Relaxed point defects in RbCuZrTe3 (P21/m)

Each is one defect in a periodic cell, named by the atoms that it adds and removes. Nearby atoms may have rearranged, and its site needn't be the most stable one. Unless it was free, the lattice is the bulk crystal's, which may come from another functional.

Rb in place of one Te atom (Cu8Rb9Te23Zr8, charge +1), relaxed in r2SCAN+rVV10:
48
Lattice="-5.4028 0 -9.5901 9.525 -8.3164 0.1139 -9.525 -8.3164 -0.1139" pbc="T T T"
Zr -9.013 -7.314 -8.838
Te -6.987 -9.359 -8.348
Te -7.032 -5.218 -8.323
Te -7.046 -13.46 -8.227
Zr -9.112 -11.42 -8.153
Te -11.05 -9.213 -8.167
Te -1.519 -13.678 -8.087
Te 2.449 -9.388 -8.134
Te -1.577 -9.313 -8.14
Te -1.595 -5.203 -8.14
Zr 0.408 -11.442 -8.016
Zr 0.505 -7.239 -7.927
Rb -4.425 -15.594 -7.19
Rb -4.155 -11.493 -7.093
Rb -4.234 -3.065 -7.143
Rb -4.286 -7.278 -7.025
Cu -7.434 -10.3 -6.033
Cu -7.442 -4.261 -6.006
Cu 1.599 -9.479 -5.664
Cu 1.626 -5.149 -5.642
Rb -8.825 -7.288 -5.264
Te -0.055 -11.516 -5.153
Te -0.026 -3.077 -5.174
Te 0.157 -7.298 -5.131
Te -5.594 -9.501 -4.473
Te -5.603 -5.083 -4.461
Te -5.588 -13.531 -4.422
Te 3.917 -9.344 -4.315
Cu -7.227 -11.584 -3.858
Cu 2.313 -11.328 -3.707
Cu 2.435 -7.276 -3.704
Cu -6.135 -7.309 -3.325
Rb -1.07 -9.376 -2.483
Rb -1.1 -5.155 -2.504
Rb -1.151 -13.417 -2.264
Rb -1.221 -1.129 -2.328
Te -3.805 -7.262 -1.943
Zr -5.981 -5.198 -1.57
Te -3.874 -11.427 -1.513
Zr -5.929 -9.388 -1.54
Zr 3.565 -9.29 -1.513
Te -8.058 -7.297 -1.516
Zr 3.559 -5.183 -1.507
Te -3.923 -3.117 -1.47
Te 1.546 -7.253 -1.265
Te 5.669 -7.253 -1.332
Te 1.551 -3.121 -1.263
Te 1.583 -11.396 -1.223

Rb in place of one Te atom (Cu8Rb9Te23Zr8, charge +3), relaxed in r2SCAN+rVV10:
48
Lattice="-5.4028 0 -9.5901 9.525 -8.3164 0.1139 -9.525 -8.3164 -0.1139" pbc="T T T"
Zr -9.047 -7.28 -8.849
Te -7.057 -9.336 -8.306
Te -7.069 -5.21 -8.308
Te -7.061 -13.495 -8.247
Te -11.056 -9.214 -8.211
Te -1.545 -13.671 -8.106
Zr -9.094 -11.48 -8.102
Te 2.453 -9.399 -8.145
Te -1.623 -9.323 -8.135
Te -1.611 -5.218 -8.136
Zr 0.398 -11.39 -8.006
Zr 0.466 -7.274 -7.925
Rb -4.42 -15.604 -7.143
Rb -4.208 -11.496 -7.084
Rb -4.209 -3.052 -7.085
Rb -4.306 -7.265 -7.009
Cu -7.462 -10.237 -5.968
Cu -7.461 -4.232 -5.998
Cu 1.567 -9.505 -5.691
Cu 1.602 -5.132 -5.666
Rb -8.927 -7.235 -5.265
Te -0.099 -11.516 -5.172
Te -0.036 -3.073 -5.161
Te 0.147 -7.304 -5.142
Te -5.619 -13.52 -4.421
Te -5.588 -9.489 -4.432
Te -5.629 -5.053 -4.438
Te 3.846 -9.331 -4.311
Cu -7.231 -11.552 -3.829
Cu 2.246 -11.328 -3.708
Cu 2.385 -7.236 -3.69
Cu -6.241 -7.278 -3.387
Rb -1.165 -5.185 -2.557
Rb -1.155 -9.388 -2.529
Rb -1.233 -13.438 -2.302
Rb -1.231 -1.137 -2.321
Te -3.911 -7.276 -1.94
Zr -6.053 -9.518 -1.584
Zr -6.055 -5.043 -1.586
Te -3.946 -11.448 -1.458
Zr 3.521 -9.286 -1.523
Te -8.006 -7.284 -1.527
Zr 3.539 -5.272 -1.52
Te -3.954 -3.107 -1.474
Te 5.642 -7.29 -1.343
Te 1.489 -11.377 -1.225
Te 1.491 -7.268 -1.249
Te 1.493 -3.189 -1.24

Rb in place of one Te atom (Cu8Rb9Te23Zr8, charge -1, atomic moments summing to 1.2 μB), relaxed in r2SCAN+rVV10:
48
Lattice="-5.4028 0 -9.5901 9.525 -8.3164 0.1139 -9.525 -8.3164 -0.1139" pbc="T T T"
Zr -9.34 -7.258 -8.969
Te -7.111 -13.5 -8.264
Te -7.14 -9.283 -8.321
Te -7.118 -5.293 -8.321
Te -1.605 -9.383 -8.153
Zr -9.106 -11.376 -8.106
Te 2.404 -9.421 -8.105
Te -1.603 -5.211 -8.147
Zr 0.392 -11.576 -8.029
Te -11.184 -9.248 -8.008
Te -1.697 -13.615 -7.905
Zr 0.443 -7.317 -7.931
Rb -4.514 -15.61 -7.269
Rb -4.359 -11.418 -7.223
Rb -4.302 -3.139 -7.218
Rb -4.282 -7.288 -6.956
Cu -7.46 -10.232 -5.975
Cu -7.428 -4.279 -6.001
Cu 1.636 -5.137 -5.668
Cu 1.617 -9.369 -5.615
Rb -8.766 -7.249 -5.353
Te -0.028 -11.467 -5.156
Te 0.129 -7.267 -5.116
Te -0.029 -3.113 -5.148
Te -5.567 -4.996 -4.452
Te -5.556 -13.554 -4.443
Te -5.577 -9.547 -4.44
Te 3.968 -9.313 -4.328
Cu -7.224 -11.651 -3.891
Cu 2.284 -11.21 -3.782
Cu 2.438 -7.28 -3.712
Cu -6.018 -7.272 -3.472
Rb -0.978 -9.458 -2.419
Rb -0.963 -5.105 -2.384
Rb -1.205 -13.406 -2.29
Rb -1.163 -1.128 -2.26
Te -3.615 -7.272 -2.161
Te -7.977 -7.252 -1.658
Zr 3.552 -9.419 -1.536
Zr 3.551 -5.167 -1.528
Te -3.866 -3.147 -1.472
Te -3.903 -11.389 -1.448
Zr -5.76 -9.098 -1.352
Zr -5.733 -5.42 -1.371
Te 1.663 -11.52 -1.286
Te 1.592 -7.285 -1.256
Te 5.649 -7.289 -1.333
Te 1.67 -3.034 -1.283

Rb in place of one Te atom (Cu8Rb9Te23Zr8, charge -3), loosely relaxed in r2SCAN+rVV10:
48
Lattice="-5.4028 0 -9.5901 9.525 -8.3164 0.1139 -9.525 -8.3164 -0.1139" pbc="T T T"
Zr -9.354 -7.278 -8.9
Te -7.065 -9.225 -8.361
Te -7.057 -5.366 -8.357
Te -7.179 -13.409 -8.235
Zr -9.19 -11.102 -8.217
Te -1.566 -9.417 -8.161
Te -1.609 -5.136 -8.158
Zr 0.324 -11.833 -8.132
Te 2.283 -9.479 -8.071
Te -11.316 -9.195 -7.953
Zr 0.445 -7.237 -7.939
Te -1.805 -13.718 -7.803
Rb -4.67 -15.621 -7.31
Rb -4.348 -11.407 -7.255
Rb -4.382 -3.138 -7.247
Rb -4.2 -7.286 -6.924
Cu -7.41 -10.198 -6.028
Cu -7.412 -4.364 -6.031
Cu 1.603 -5.176 -5.611
Cu 1.608 -9.298 -5.541
Rb -8.724 -7.283 -5.328
Te -0.006 -11.524 -5.189
Te -0.01 -3.023 -5.177
Te 0.048 -7.247 -5.117
Te -5.558 -13.562 -4.454
Te -5.552 -9.54 -4.439
Te -5.558 -5.019 -4.437
Te 3.976 -9.303 -4.325
Cu -7.231 -11.654 -3.947
Cu 2.29 -11.217 -3.836
Cu 2.4 -7.281 -3.775
Cu -5.963 -7.279 -3.398
Rb -0.95 -9.476 -2.442
Rb -0.954 -5.075 -2.412
Rb -1.14 -13.436 -2.242
Rb -1.153 -1.119 -2.181
Te -3.584 -7.279 -2.088
Te -7.935 -7.28 -1.609
Te -3.842 -11.407 -1.508
Zr 3.557 -9.418 -1.512
Zr 3.566 -5.13 -1.523
Te -3.853 -3.159 -1.518
Te 1.701 -11.547 -1.318
Zr -5.684 -9.127 -1.289
Te 1.598 -7.272 -1.293
Te 5.657 -7.273 -1.338
Zr -5.68 -5.445 -1.263
Te 1.696 -3.008 -1.323

Rb in place of one Te atom (Cu8Rb9Te23Zr8, charge +2, atomic moments summing to 0.6 μB), loosely relaxed in r2SCAN+rVV10:
48
Lattice="-5.4028 0 -9.5901 9.525 -8.3164 0.1139 -9.525 -8.3164 -0.1139" pbc="T T T"
Zr -9.014 -7.288 -8.824
Te -7.01 -9.345 -8.32
Te -7.027 -5.214 -8.32
Te -7.034 -13.477 -8.235
Te -11.026 -9.225 -8.214
Te -1.501 -13.664 -8.105
Zr -9.081 -11.449 -8.12
Te 2.473 -9.403 -8.128
Te -1.584 -9.322 -8.141
Te -1.581 -5.215 -8.138
Zr 0.424 -11.418 -8.004
Zr 0.508 -7.267 -7.929
Rb -4.41 -15.602 -7.163
Rb -4.164 -11.496 -7.088
Rb -4.211 -3.065 -7.114
Rb -4.284 -7.269 -6.999
Cu -7.423 -10.28 -5.996
Cu -7.427 -4.242 -6.001
Cu 1.599 -9.475 -5.669
Cu 1.629 -5.133 -5.653
Rb -8.82 -7.266 -5.284
Te -0.058 -11.502 -5.16
Te -0.025 -3.08 -5.168
Te 0.164 -7.294 -5.138
Te -5.568 -9.497 -4.464
Te -5.587 -5.058 -4.459
Te -5.593 -13.528 -4.424
Te 3.902 -9.339 -4.318
Cu -7.22 -11.569 -3.847
Cu 2.303 -11.325 -3.711
Cu 2.419 -7.265 -3.702
Cu -6.154 -7.285 -3.377
Rb -1.094 -9.386 -2.502
Rb -1.108 -5.169 -2.522
Rb -1.164 -13.432 -2.285
Rb -1.192 -1.129 -2.313
Te -3.855 -7.268 -1.938
Zr -5.976 -9.449 -1.572
Te -8.005 -7.283 -1.551
Zr -5.994 -5.108 -1.575
Te -3.896 -11.44 -1.463
Zr 3.555 -9.303 -1.521
Zr 3.556 -5.236 -1.518
Te -3.913 -3.116 -1.456
Te 1.527 -7.267 -1.26
Te 5.666 -7.277 -1.341
Te 1.537 -3.155 -1.254
Te 1.544 -11.39 -1.23

Rb in place of one Te atom (Cu8Rb9Te23Zr8, charge -2, atomic moments summing to 0.6 μB), relaxed in r2SCAN+rVV10:
48
Lattice="-5.4028 0 -9.5901 9.525 -8.3164 0.1139 -9.525 -8.3164 -0.1139" pbc="T T T"
Zr -9.353 -7.213 -8.936
Te -7.114 -9.257 -8.36
Te -7.077 -5.34 -8.334
Te -7.15 -13.463 -8.236
Te -1.598 -9.407 -8.165
Te -1.601 -5.177 -8.157
Zr 0.343 -11.733 -8.112
Zr -9.139 -11.261 -8.139
Te 2.345 -9.468 -8.064
Te -11.231 -9.225 -8.013
Zr 0.446 -7.306 -7.934
Te -1.759 -13.673 -7.796
Rb -4.599 -15.625 -7.297
Rb -4.359 -11.411 -7.26
Rb -4.34 -3.135 -7.223
Rb -4.227 -7.282 -6.931
Cu -7.423 -10.205 -6.018
Cu -7.418 -4.345 -6.007
Cu 1.605 -5.174 -5.619
Cu 1.611 -9.299 -5.545
Rb -8.748 -7.272 -5.335
Te -0.005 -11.491 -5.183
Te 0.057 -7.25 -5.116
Te -0.011 -3.046 -5.149
Te -5.557 -13.552 -4.458
Te -5.563 -9.53 -4.447
Te -5.553 -4.998 -4.434
Te 3.976 -9.298 -4.324
Cu -7.224 -11.647 -3.927
Cu 2.284 -11.203 -3.815
Cu 2.402 -7.276 -3.772
Cu -5.987 -7.261 -3.427
Rb -0.953 -9.48 -2.433
Rb -0.977 -5.084 -2.405
Rb -1.166 -13.421 -2.28
Rb -1.156 -1.11 -2.193
Te -3.604 -7.301 -2.128
Te -7.945 -7.256 -1.629
Te -3.867 -11.394 -1.476
Zr 3.543 -9.419 -1.526
Zr 3.561 -5.157 -1.537
Te -3.857 -3.139 -1.507
Te 1.69 -11.544 -1.307
Zr -5.729 -9.126 -1.35
Te 1.587 -7.27 -1.288
Te 5.648 -7.28 -1.336
Zr -5.679 -5.432 -1.278
Te 1.679 -3.029 -1.308

Cu in place of one Te atom (Cu9Rb8Te23Zr8, charge +1), loosely relaxed in r2SCAN+rVV10:
48
Lattice="-5.4028 0 -9.5901 9.525 -8.3164 0.1139 -9.525 -8.3164 -0.1139" pbc="T T T"
Te -7.032 -13.51 -8.398
Te -7.012 -9.375 -8.311
Te 2.495 -9.36 -8.288
Te -11.104 -9.337 -8.324
Te -7.018 -5.185 -8.314
Te -1.562 -13.515 -8.207
Zr -9.025 -11.421 -8.154
Te -1.695 -9.344 -8.234
Te -1.696 -5.225 -8.225
Zr -9.043 -7.273 -8.121
Zr 0.515 -11.438 -8.042
Zr 0.494 -7.273 -8.032
Rb -4.308 -15.585 -7.005
Rb -4.329 -7.284 -7.01
Rb -4.304 -11.519 -6.929
Rb -4.292 -3.021 -6.933
Cu -7.965 -9.381 -5.896
Cu 1.434 -9.357 -5.938
Cu -7.948 -5.221 -5.888
Cu 1.431 -5.206 -5.94
Te 0.054 -11.448 -5.257
Te -9.448 -7.291 -5.325
Te 0 -7.282 -5.318
Te 0.028 -3.136 -5.248
Te -5.707 -9.339 -4.475
Te -5.677 -5.185 -4.477
Te 3.535 -9.24 -4.331
Te 3.525 -5.294 -4.326
Cu -7.187 -7.241 -3.88
Cu -7.232 -11.344 -3.821
Cu 2.317 -11.502 -3.719
Cu 2.992 -7.277 -2.678
Rb -1.175 -13.484 -2.585
Rb -1.17 -1.076 -2.578
Rb -0.856 -9.208 -2.43
Rb -0.824 -5.378 -2.404
Zr -6.011 -9.269 -1.694
Zr -6.003 -5.284 -1.696
Te -3.759 -11.255 -1.576
Zr 3.736 -9.672 -1.569
Zr 3.721 -4.886 -1.563
Te -3.74 -3.305 -1.568
Te -3.86 -7.283 -1.52
Te 5.689 -7.277 -1.463
Te -8.04 -7.273 -1.409
Te 1.555 -11.489 -1.237
Te 1.546 -3.056 -1.225
Cu 3.277 -7.28 -0.265

Cu in place of one Te atom (Cu9Rb8Te23Zr8, charge +3), loosely relaxed in r2SCAN+rVV10:
48
Lattice="-5.4028 0 -9.5901 9.525 -8.3164 0.1139 -9.525 -8.3164 -0.1139" pbc="T T T"
Cu -1.636 -7.278 -9.527
Te -6.888 -13.551 -8.349
Te -11.005 -9.379 -8.311
Te -6.852 -9.297 -8.342
Te 2.635 -9.321 -8.261
Te -6.861 -5.244 -8.34
Te -1.489 -13.494 -8.201
Te -1.384 -9.367 -8.2
Te -1.379 -5.194 -8.191
Zr -8.794 -11.348 -8.115
Zr -8.971 -7.269 -8.107
Zr 0.722 -11.514 -8.003
Zr 0.685 -7.279 -7.729
Rb -4.188 -11.423 -7.116
Rb -4.188 -3.132 -7.105
Rb -4.134 -15.595 -7.01
Rb -4.131 -7.27 -6.982
Cu -7.802 -9.34 -5.897
Cu -7.816 -5.177 -5.898
Cu 1.818 -9.464 -5.775
Cu 1.813 -5.1 -5.742
Te 0.164 -11.435 -5.259
Te -9.305 -7.272 -5.312
Te 0.178 -3.105 -5.261
Te 0.448 -7.285 -5.054
Te -5.543 -9.373 -4.47
Te -5.562 -5.207 -4.468
Te -5.47 -13.459 -4.365
Te 4.05 -9.414 -4.262
Cu -7.124 -11.408 -3.959
Cu 2.403 -11.475 -3.859
Cu -7.048 -7.305 -3.875
Cu 2.793 -7.278 -3.592
Rb -1.365 -13.622 -2.662
Rb -1.346 -0.96 -2.663
Rb -1.203 -9.397 -2.616
Rb -1.212 -5.166 -2.634
Zr -5.934 -9.265 -1.687
Zr -5.944 -5.307 -1.687
Zr 3.384 -9.664 -1.572
Zr 3.389 -4.895 -1.562
Te -8.019 -7.29 -1.45
Te -3.825 -7.281 -1.515
Te -3.894 -3.115 -1.457
Te 1.434 -11.584 -1.401
Te -3.878 -11.441 -1.45
Te 1.434 -2.98 -1.389
Te 1.643 -7.278 -1.298

Cu in place of one Te atom (Cu9Rb8Te23Zr8, charge -1), relaxed in r2SCAN+rVV10:
48
Lattice="-5.4028 0 -9.5901 9.525 -8.3164 0.1139 -9.525 -8.3164 -0.1139" pbc="T T T"
Te -7.013 -13.469 -8.296
Te -6.925 -9.36 -8.292
Zr -9.033 -7.356 -8.322
Te -6.967 -5.24 -8.286
Te 2.461 -9.378 -8.183
Zr -9.008 -11.335 -8.089
Te -1.528 -9.369 -8.121
Te -11.135 -9.299 -8.137
Te -1.573 -5.14 -8.103
Te -1.579 -13.634 -8.037
Zr 0.525 -11.548 -7.974
Zr 0.508 -7.217 -7.943
Rb -4.429 -15.593 -7.147
Rb -4.241 -11.444 -7.068
Rb -4.239 -7.278 -7.067
Rb -4.339 -3.113 -7.101
Cu -7.744 -9.429 -5.818
Cu -7.746 -5.148 -5.811
Cu 1.64 -9.398 -5.707
Cu 1.7 -5.196 -5.707
Cu -8.924 -7.286 -5.602
Te 0.152 -11.525 -5.152
Te 0.176 -3.066 -5.158
Te 0.17 -7.275 -5.135
Te -5.571 -13.5 -4.407
Te -5.567 -9.325 -4.4
Te -5.565 -5.224 -4.392
Te 3.939 -9.359 -4.302
Cu -7.126 -7.272 -3.968
Cu -7.079 -11.423 -3.849
Cu 2.452 -11.446 -3.708
Cu 2.452 -7.275 -3.71
Rb -1.242 -1.014 -2.62
Rb -1.105 -13.536 -2.536
Rb -0.997 -9.4 -2.456
Rb -1.118 -5.157 -2.497
Zr -5.92 -9.371 -1.571
Te -3.771 -7.326 -1.576
Zr -5.946 -5.37 -1.574
Te -3.793 -11.401 -1.475
Zr 3.579 -9.282 -1.482
Te -8.044 -7.33 -1.521
Zr 3.594 -5.041 -1.47
Te -3.925 -3.158 -1.429
Te 1.582 -7.227 -1.262
Te 5.658 -7.219 -1.314
Te 1.517 -3.06 -1.291
Te 1.657 -11.48 -1.235

Cu in place of one Te atom (Cu9Rb8Te23Zr8, charge +2, atomic moments summing to 0.5 μB), loosely relaxed in r2SCAN+rVV10:
48
Lattice="-5.4028 0 -9.5901 9.525 -8.3164 0.1139 -9.525 -8.3164 -0.1139" pbc="T T T"
Te -7.07 -13.516 -8.436
Te -7.012 -9.369 -8.314
Te 2.458 -9.356 -8.325
Te -11.131 -9.337 -8.311
Te -7.018 -5.19 -8.31
Te -1.606 -13.515 -8.193
Zr -9.03 -11.405 -8.161
Te -1.731 -9.349 -8.231
Te -1.732 -5.213 -8.223
Zr -9.063 -7.271 -8.126
Zr 0.501 -11.459 -8.045
Zr 0.482 -7.275 -8.018
Rb -4.3 -15.583 -7.011
Rb -4.333 -7.277 -6.967
Rb -4.304 -11.505 -6.939
Rb -4.296 -3.032 -6.942
Cu -7.957 -9.391 -5.897
Cu 1.438 -9.351 -5.948
Cu -7.962 -5.202 -5.887
Cu 1.434 -5.215 -5.95
Te 0.047 -11.429 -5.255
Te -9.443 -7.293 -5.33
Te 0.008 -7.285 -5.322
Te 0.038 -3.146 -5.257
Te -5.706 -9.327 -4.471
Te -5.693 -5.202 -4.468
Te 3.517 -9.281 -4.299
Te 3.519 -5.263 -4.303
Cu -7.209 -7.251 -3.86
Cu -7.237 -11.312 -3.814
Cu 2.292 -11.55 -3.699
Cu 3.259 -7.274 -2.713
Rb -1.185 -13.481 -2.621
Rb -1.177 -1.087 -2.608
Rb -0.885 -9.218 -2.446
Rb -0.853 -5.36 -2.422
Zr -6.022 -9.232 -1.69
Zr -6.02 -5.321 -1.689
Te -3.75 -11.209 -1.585
Te -3.741 -3.347 -1.578
Zr 3.761 -9.748 -1.547
Te -3.846 -7.279 -1.538
Te 5.678 -7.279 -1.492
Zr 3.763 -4.804 -1.544
Te -8.071 -7.272 -1.391
Te 1.56 -11.506 -1.213
Te 1.564 -3.043 -1.213
Cu 3.383 -7.277 -0.224

Cu in place of one Zr atom (Cu9Rb8Te24Zr7, charge -3), loosely relaxed in r2SCAN+rVV10:
48
Lattice="-5.4028 0 -9.5901 9.525 -8.3164 0.1139 -9.525 -8.3164 -0.1139" pbc="T T T"
Te -6.98 -13.584 -8.316
Te -6.987 -9.454 -8.274
Te -6.86 -5.062 -8.331
Te -11.113 -9.474 -8.204
Te -1.572 -9.358 -8.169
Te 2.549 -9.337 -8.212
Te -1.569 -5.244 -8.16
Te -1.694 -13.349 -8.109
Zr -8.959 -11.363 -8.069
Zr 0.553 -11.538 -7.972
Zr 0.518 -7.307 -7.955
Cu -9.042 -6.298 -7.931
Rb -4.221 -15.613 -7.151
Rb -4.38 -11.389 -7.058
Rb -4.376 -7.323 -7.13
Rb -4.258 -3.132 -7.044
Cu -7.736 -9.53 -5.756
Cu 1.682 -9.352 -5.768
Cu -7.752 -5.158 -5.796
Cu 1.691 -5.335 -5.741
Te -9.247 -7.345 -5.497
Te 0.201 -11.424 -5.151
Te 0.118 -7.344 -5.155
Te 0.205 -3.247 -5.144
Te -5.557 -13.537 -4.435
Te -5.463 -5.203 -4.401
Te -5.482 -9.319 -4.336
Te 3.955 -9.337 -4.332
Cu -7.11 -7.221 -3.964
Cu -7.033 -11.411 -3.891
Cu 2.494 -11.469 -3.783
Cu 2.407 -7.272 -3.783
Rb -1.129 -13.611 -2.704
Rb -1.113 -1.019 -2.701
Rb -1.199 -5.256 -2.469
Rb -1.216 -9.365 -2.417
Zr -5.894 -5.262 -1.594
Zr 3.574 -9.389 -1.522
Zr -5.876 -9.336 -1.48
Te -7.961 -7.287 -1.471
Zr 3.558 -5.203 -1.509
Te -3.848 -3.105 -1.471
Te -3.845 -11.505 -1.437
Te 1.559 -11.46 -1.354
Te 1.555 -7.298 -1.319
Te 5.661 -7.301 -1.347
Te 1.557 -3.134 -1.345
Te -3.854 -7.272 -1.135

Cu in place of one Zr atom (Cu9Rb8Te24Zr7, charge -2, atomic moments summing to 0.7 μB), loosely relaxed in r2SCAN+rVV10:
48
Lattice="-5.4028 0 -9.5901 9.525 -8.3164 0.1139 -9.525 -8.3164 -0.1139" pbc="T T T"
Te -6.857 -5.053 -8.351
Te -6.983 -13.584 -8.325
Te -6.987 -9.433 -8.265
Te -11.102 -9.445 -8.18
Te -1.57 -9.367 -8.166
Te 2.543 -9.356 -8.217
Te -1.674 -13.387 -8.11
Zr -8.95 -11.367 -8.067
Te -1.558 -5.245 -8.136
Zr 0.541 -11.521 -8.001
Zr 0.522 -7.307 -7.971
Cu -9.005 -6.335 -7.948
Rb -4.243 -15.616 -7.135
Rb -4.369 -11.399 -7.063
Rb -4.356 -7.324 -7.136
Rb -4.237 -3.122 -7.04
Cu 1.68 -9.358 -5.77
Cu -7.745 -5.151 -5.833
Cu -7.715 -9.494 -5.733
Cu 1.692 -5.332 -5.746
Te -9.243 -7.326 -5.506
Te 0.195 -11.436 -5.171
Te 0.121 -7.349 -5.159
Te 0.227 -3.232 -5.135
Te -5.566 -13.527 -4.431
Te -5.507 -5.232 -4.41
Te -5.463 -9.321 -4.313
Te 3.941 -9.347 -4.333
Cu -7.117 -7.277 -3.96
Cu -7.03 -11.395 -3.864
Cu 2.478 -11.479 -3.783
Cu 2.406 -7.271 -3.782
Rb -1.141 -13.603 -2.684
Rb -1.122 -1.03 -2.684
Rb -1.191 -5.256 -2.495
Rb -1.214 -9.358 -2.431
Zr -5.93 -5.231 -1.585
Zr 3.562 -9.376 -1.525
Te -7.964 -7.303 -1.467
Zr 3.561 -5.208 -1.498
Te -3.858 -3.112 -1.495
Te -3.841 -11.493 -1.432
Te 1.54 -11.452 -1.35
Zr -5.868 -9.35 -1.449
Te 5.659 -7.307 -1.36
Te 1.54 -7.296 -1.321
Te 1.569 -3.12 -1.315
Te -3.857 -7.251 -1.161

Zr in place of one Te atom (Cu8Rb8Te23Zr9, charge +2), loosely relaxed in r2SCAN+rVV10:
48
Lattice="-5.4028 0 -9.5901 9.525 -8.3164 0.1139 -9.525 -8.3164 -0.1139" pbc="T T T"
Te -7.107 -13.496 -8.463
Te 2.415 -9.365 -8.354
Te -11.123 -9.333 -8.377
Te -1.59 -13.53 -8.266
Te -6.975 -9.293 -8.327
Te -6.979 -5.277 -8.319
Zr -8.995 -11.305 -8.179
Te -1.705 -9.445 -8.162
Te -1.714 -5.13 -8.163
Zr 0.543 -11.558 -8.059
Zr -9.075 -7.272 -8.137
Zr 0.535 -7.263 -7.948
Rb -4.346 -15.594 -7.126
Rb -4.368 -3.035 -7.058
Rb -4.357 -11.517 -7.017
Cu -8.046 -9.352 -5.973
Cu -8.028 -5.208 -5.953
Cu 1.521 -9.428 -5.937
Cu 1.523 -5.124 -5.928
Rb -3.283 -7.297 -5.556
Te -9.501 -7.278 -5.356
Te 0.01 -11.435 -5.278
Te 0.004 -3.125 -5.281
Te 0.241 -7.279 -5.214
Te -5.823 -9.396 -4.56
Te -5.784 -5.133 -4.56
Te -5.852 -13.605 -4.502
Te 3.667 -9.267 -4.389
Cu -7.274 -11.461 -3.898
Cu -7.207 -7.244 -3.938
Cu 2.26 -11.421 -3.781
Cu 2.838 -7.278 -2.823
Rb -1.259 -13.543 -2.597
Rb -1.254 -1.014 -2.6
Rb -0.81 -9.23 -2.404
Rb -0.809 -5.33 -2.4
Zr -5.979 -9.247 -1.78
Zr -5.982 -5.305 -1.78
Zr 3.732 -9.767 -1.661
Zr 3.731 -4.796 -1.658
Te -3.717 -11.216 -1.578
Te -3.815 -7.273 -1.599
Te -3.709 -3.337 -1.566
Te -8.025 -7.275 -1.462
Te 1.548 -11.516 -1.267
Te 5.388 -7.275 -1.319
Te 1.548 -3.037 -1.276
Zr 2.779 -7.297 -0.115

Zr in place of one Te atom (Cu8Rb8Te23Zr9, charge +4), loosely relaxed in r2SCAN+rVV10:
48
Lattice="-5.4028 0 -9.5901 9.525 -8.3164 0.1139 -9.525 -8.3164 -0.1139" pbc="T T T"
Zr -8.546 -7.271 -8.712
Te -6.775 -9.461 -8.469
Te -6.785 -5.068 -8.476
Te -7.01 -13.496 -8.202
Zr -8.952 -11.44 -8.102
Te 2.504 -9.389 -8.07
Te -10.895 -9.126 -8.11
Te -1.39 -13.741 -8.022
Zr 0.543 -11.424 -8.008
Te -1.543 -9.399 -8.024
Te -1.532 -5.138 -8.019
Zr 0.475 -7.269 -7.919
Rb -4.436 -15.598 -7.113
Rb -4.144 -11.514 -6.897
Rb -4.196 -7.266 -6.923
Rb -4.147 -3.02 -6.887
Cu -7.743 -9.052 -6.094
Cu -7.741 -5.492 -6.11
Zr -9.781 -7.257 -6.038
Cu 1.604 -9.533 -5.616
Cu 1.66 -5.094 -5.613
Te -9.284 -11.037 -5.29
Te 0.175 -11.895 -5.192
Te 0.203 -7.297 -5.104
Te -5.785 -9.357 -4.413
Te -5.801 -5.168 -4.418
Te -5.638 -13.513 -4.317
Cu -7.449 -7.27 -4.291
Te 3.827 -9.35 -4.205
Cu -7.163 -11.484 -3.74
Cu 2.279 -11.376 -3.632
Cu 2.394 -7.25 -3.582
Rb -1.137 -9.483 -2.677
Rb -1.145 -5.096 -2.697
Rb -1.249 -13.494 -2.267
Rb -1.227 -1.084 -2.276
Te -3.895 -7.272 -1.854
Zr -5.996 -9.372 -1.562
Te -8.018 -7.275 -1.648
Zr -5.989 -5.18 -1.57
Te -3.952 -3.144 -1.455
Te -3.957 -11.404 -1.434
Zr 3.471 -9.335 -1.393
Zr 3.499 -5.239 -1.39
Te 5.589 -7.294 -1.286
Te 1.471 -7.267 -1.162
Te 1.521 -11.466 -1.13
Te 1.542 -3.101 -1.14

Zr in place of one Te atom (Cu8Rb8Te23Zr9, charge -2), relaxed in r2SCAN+rVV10:
48
Lattice="-5.4028 0 -9.5901 9.525 -8.3164 0.1139 -9.525 -8.3164 -0.1139" pbc="T T T"
Te -6.716 -9.423 -8.465
Te -6.723 -5.095 -8.469
Zr -8.687 -7.255 -8.303
Te -7.141 -13.452 -8.218
Te -11.122 -9.163 -8.162
Te -1.591 -13.677 -8.062
Te 2.491 -9.473 -8.088
Zr -8.961 -11.085 -8.037
Te -1.538 -9.468 -8.046
Te -1.443 -5.123 -8.039
Zr 0.543 -11.725 -7.933
Zr 0.507 -7.389 -7.897
Rb -4.546 -15.571 -7.205
Rb -4.258 -11.505 -6.964
Rb -4.203 -7.26 -6.982
Rb -4.167 -3.078 -6.934
Cu -7.982 -8.982 -6.118
Zr -10.064 -7.247 -6.052
Cu -7.971 -5.541 -6.14
Cu 1.638 -9.48 -5.614
Cu 1.689 -5.135 -5.594
Te 0.188 -11.694 -5.108
Te 0.202 -7.303 -5.075
Te 0.227 -2.897 -5.106
Te -5.745 -5.182 -4.458
Te -5.745 -9.351 -4.447
Cu -7.571 -7.26 -4.381
Te -5.544 -13.528 -4.311
Te 3.932 -9.326 -4.228
Cu -7.089 -11.51 -3.741
Cu 2.413 -11.362 -3.642
Cu 2.461 -7.252 -3.621
Rb -1.108 -9.426 -2.556
Rb -1.09 -5.129 -2.567
Rb -1.202 -13.524 -2.357
Rb -1.175 -1.05 -2.376
Zr -5.884 -9.298 -1.662
Te -7.997 -7.276 -1.675
Te -3.821 -7.259 -1.651
Zr -5.916 -5.231 -1.687
Te -3.872 -11.39 -1.399
Zr 3.548 -9.391 -1.412
Zr 3.552 -5.183 -1.376
Te -3.867 -3.159 -1.428
Te 5.63 -7.305 -1.263
Te 1.567 -11.474 -1.197
Te 1.545 -7.271 -1.202
Te 1.585 -3.077 -1.187
